Relaxed surfaces of GeSi7O16 (P3121)

Miller indices refer to the conventional cell with roughly a = 10.0 Å, c = 11.1 Å. A slab's termination, or an adsorbate's site, needn't be the most stable one. Unless it was free, the lattice is the bulk crystal's, which may come from another functional.

A (01-11) slab with H added as an adsorbate (6 Ge, 1 H, 96 O and 42 Si atoms, net moment 1 μB), relaxed in RPBE with the first 108 atoms held:
145
Lattice="10.2203 0 0 -5.1102 14.2622 0 0 0 27.0388" pbc="T T F"
O -1.895 9.986 5.979
O 0.479 2.932 6.115
O 5.705 2.957 6.071
O 3.08 10.056 6.14
O -1.495 12.72 6.9
O 0.184 0.419 7.026
O 2.691 1.005 7.033
O 1.018 5.438 7.023
O 6.128 5.499 7.028
O -2.391 7.528 6.973
O 0.145 8.011 7.034
Si -1.322 8.766 7.031
O 5.294 0.511 7.063
O 7.822 0.957 7.077
Si 1.197 1.706 7.077
Si 6.368 1.741 7.084
O 2.738 7.568 7.081
O 5.25 8.099 7.102
Si 3.773 8.838 7.137
O 3.557 12.612 7.05
Si 5.544 4.013 7.399
Ge -2.147 11.152 7.398
Si 0.393 3.979 7.461
Si 2.969 11.131 7.457
Si 1.301 6.967 7.587
Si 6.411 7.021 7.601
Si 3.86 14.142 7.602
Si -1.262 14.213 7.576
O 4.125 4.277 8.232
O 1.233 2.813 8.327
O 6.41 2.887 8.301
O -1.348 9.82 8.325
O 3.838 10.001 8.349
O 1.589 11.391 8.349
O -0.937 4.27 8.418
O -3.578 11.539 8.42
O 1.464 6.774 9.214
O 6.615 6.889 9.233
O -1.111 14.008 9.207
O 4.06 14.004 9.23
Ge 3.872 4.162 10.028
Si 1.312 11.333 10.008
Si -1.196 4.161 10.081
Si -3.75 11.339 10.086
O 3.344 8.263 10.301
O 0.234 10.141 10.329
O 5.927 1.171 10.363
O 2.75 2.849 10.361
O 7.939 2.973 10.418
O 5.461 10.091 10.414
O 0.803 1.14 10.516
O -1.694 8.294 10.461
Si -0.135 14.102 10.52
O -1.694 5.615 10.645
Si 2.391 6.954 10.553
Si 7.58 6.954 10.553
O 0.803 12.769 10.59
Si 4.975 14.069 10.586
O 5.461 3.818 10.692
O -2.281 10.936 10.688
O 2.75 11.06 10.745
O -4.293 12.738 10.743
O 0.234 3.768 10.777
O 3.344 5.646 10.805
Si 6.47 2.57 11.02
Si -1.196 9.748 11.025
Si 1.312 2.576 11.098
Ge 3.872 9.747 11.078
O 6.615 7.02 11.873
O 1.464 7.135 11.892
O -1.051 14.167 11.876
O 3.999 14.163 11.898
O 6.526 2.346 12.642
O -0.996 9.638 12.64
O 1.508 2.495 12.716
O 3.953 9.552 12.824
Si 6.425 6.906 13.496
Si 1.331 6.97 13.522
Si -1.235 14.043 13.502
Si 3.882 14.006 13.526
O 8.627 3.97 13.801
O 5.289 5.777 13.833
O -2.365 12.902 13.845
O 2.729 12.896 13.843
O 3.426 3.904 13.944
O 0.194 5.852 13.864
O 5.988 10.989 13.895
O 0.873 11.05 13.937
Si 2.48 2.57 14.023
Ge 7.586 2.57 14.023
Si -0.084 9.73 13.989
O 3.426 1.236 14.103
O 5.983 8.352 14.109
Si 5.026 9.672 14.057
O 8.627 1.17 14.246
O 2.745 6.5 14.202
O 7.839 6.506 14.203
O 0.878 8.413 14.152
O 0.179 13.625 14.213
O 5.304 13.55 14.182
Si -1.228 5.396 14.521
Si 3.875 5.359 14.544
Si -3.779 12.432 14.524
Si 1.315 12.496 14.551
O -1.157 9.85 15.223
O 1.508 2.645 15.331
O 6.526 2.794 15.404
O 4.114 9.764 15.406
O 4.093 5.201 16.16
O -0.994 5.283 16.18
O 1.218 6.754 16.221
O -3.577 12.346 16.175
O 1.524 12.399 16.151
O -1.341 13.748 16.305
Si 6.361 2.586 17.033
Si 1.394 2.683 16.952
Ge -1.238 9.692 16.979
Si 3.85 9.67 17.047
Si 0.352 5.639 17.097
O 3.654 13.705 17.133
Si -2.289 12.667 17.169
Si 8.974 0.971 17.355
O 0.227 1.569 17.378
O -2.378 8.436 17.444
O 1.003 4.173 17.489
Si 4.985 5.338 17.536
O 5.898 6.683 17.471
Si 1.284 7.859 17.479
O 2.823 8.43 17.513
O 0.378 9.22 17.509
Ge 3.752 0.71 17.608
O 5.376 1.409 17.588
O 7.88 2.108 17.571
O 3.32 11.098 17.583
Si 2.387 12.479 17.574
O 2.791 2.228 17.662
O 5.987 4.026 17.672
O 5.3 9.325 17.745
O -1.649 11.257 17.69
Si 6.364 8.13 18.131
O 0.485 6.662 18.441
O -2.384 13.729 18.502
O 1.657 12.972 18.846
O 4.018 5.448 18.855
H 3.475 4.68 19.084

A (01-11) slab (6 Ge, 96 O and 42 Si atoms), relaxed in RPBE with the first 108 atoms held:
144
Lattice="10.2203 0 0 -5.1102 14.2622 0 0 0 27.0388" pbc="T T F"
O -1.895 9.986 5.979
O 0.479 2.932 6.115
O 5.705 2.957 6.071
O 3.08 10.056 6.14
O -1.495 12.72 6.9
O 0.184 0.419 7.026
O 2.691 1.005 7.033
O 1.018 5.438 7.023
O 6.128 5.499 7.028
O -2.391 7.528 6.973
O 0.145 8.011 7.034
Si -1.322 8.766 7.031
O 5.294 0.511 7.063
O 7.822 0.957 7.077
Si 1.197 1.706 7.077
Si 6.368 1.741 7.084
O 2.738 7.568 7.081
O 5.25 8.099 7.102
Si 3.773 8.838 7.137
O 3.557 12.612 7.05
Si 5.544 4.013 7.399
Ge -2.147 11.152 7.398
Si 0.393 3.979 7.461
Si 2.969 11.131 7.457
Si 1.301 6.967 7.587
Si 6.411 7.021 7.601
Si 3.86 14.142 7.602
Si -1.262 14.213 7.576
O 4.125 4.277 8.232
O 1.233 2.813 8.327
O 6.41 2.887 8.301
O -1.348 9.82 8.325
O 3.838 10.001 8.349
O 1.589 11.391 8.349
O -0.937 4.27 8.418
O -3.578 11.539 8.42
O 1.464 6.774 9.214
O 6.615 6.889 9.233
O -1.111 14.008 9.207
O 4.06 14.004 9.23
Ge 3.872 4.162 10.028
Si 1.312 11.333 10.008
Si -1.196 4.161 10.081
Si -3.75 11.339 10.086
O 3.344 8.263 10.301
O 0.234 10.141 10.329
O 5.927 1.171 10.363
O 2.75 2.849 10.361
O 7.939 2.973 10.418
O 5.461 10.091 10.414
O 0.803 1.14 10.516
O -1.694 8.294 10.461
Si -0.135 14.102 10.52
O -1.694 5.615 10.645
Si 2.391 6.954 10.553
Si 7.58 6.954 10.553
O 0.803 12.769 10.59
Si 4.975 14.069 10.586
O 5.461 3.818 10.692
O -2.281 10.936 10.688
O 2.75 11.06 10.745
O -4.293 12.738 10.743
O 0.234 3.768 10.777
O 3.344 5.646 10.805
Si 6.47 2.57 11.02
Si -1.196 9.748 11.025
Si 1.312 2.576 11.098
Ge 3.872 9.747 11.078
O 6.615 7.02 11.873
O 1.464 7.135 11.892
O -1.051 14.167 11.876
O 3.999 14.163 11.898
O 6.526 2.346 12.642
O -0.996 9.638 12.64
O 1.508 2.495 12.716
O 3.953 9.552 12.824
Si 6.425 6.906 13.496
Si 1.331 6.97 13.522
Si -1.235 14.043 13.502
Si 3.882 14.006 13.526
O 8.627 3.97 13.801
O 5.289 5.777 13.833
O -2.365 12.902 13.845
O 2.729 12.896 13.843
O 3.426 3.904 13.944
O 0.194 5.852 13.864
O 5.988 10.989 13.895
O 0.873 11.05 13.937
Si 2.48 2.57 14.023
Ge 7.586 2.57 14.023
Si -0.084 9.73 13.989
O 3.426 1.236 14.103
O 5.983 8.352 14.109
Si 5.026 9.672 14.057
O 8.627 1.17 14.246
O 2.745 6.5 14.202
O 7.839 6.506 14.203
O 0.878 8.413 14.152
O 0.179 13.625 14.213
O 5.304 13.55 14.182
Si -1.228 5.396 14.521
Si 3.875 5.359 14.544
Si -3.779 12.432 14.524
Si 1.315 12.496 14.551
O -1.157 9.85 15.223
O 1.508 2.645 15.331
O 6.526 2.794 15.404
O 4.114 9.764 15.406
O 4.083 5.198 16.139
O 1.543 12.361 16.147
O -1.001 5.315 16.177
O 1.243 6.738 16.247
O -3.574 12.325 16.176
O -1.345 13.75 16.303
Si 6.335 2.621 17.044
Si 1.395 2.678 16.956
Si 3.802 9.686 17.032
Ge -1.143 9.768 16.981
Si 0.35 5.624 17.11
O 6.056 6.582 17.23
Si -2.295 12.693 17.173
O 3.579 13.744 17.221
Si 8.951 1.013 17.386
O 0.226 1.547 17.365
O 0.954 4.149 17.487
Si 1.297 7.821 17.514
Si 6.362 8.088 17.495
O -2.327 8.501 17.49
O 2.813 8.462 17.512
O 0.41 9.216 17.538
Ge 3.765 0.724 17.612
O 5.406 1.369 17.56
O 2.794 2.217 17.642
O 7.874 2.165 17.584
Si 4.852 5.339 17.616
O 3.388 11.129 17.59
Si 2.366 12.473 17.596
O 5.908 4.024 17.686
O 5.306 9.258 17.69
O -1.648 11.277 17.705
O 0.434 6.667 18.444
O -2.388 13.737 18.502
O 4.004 5.716 18.849
O 1.558 12.829 18.862
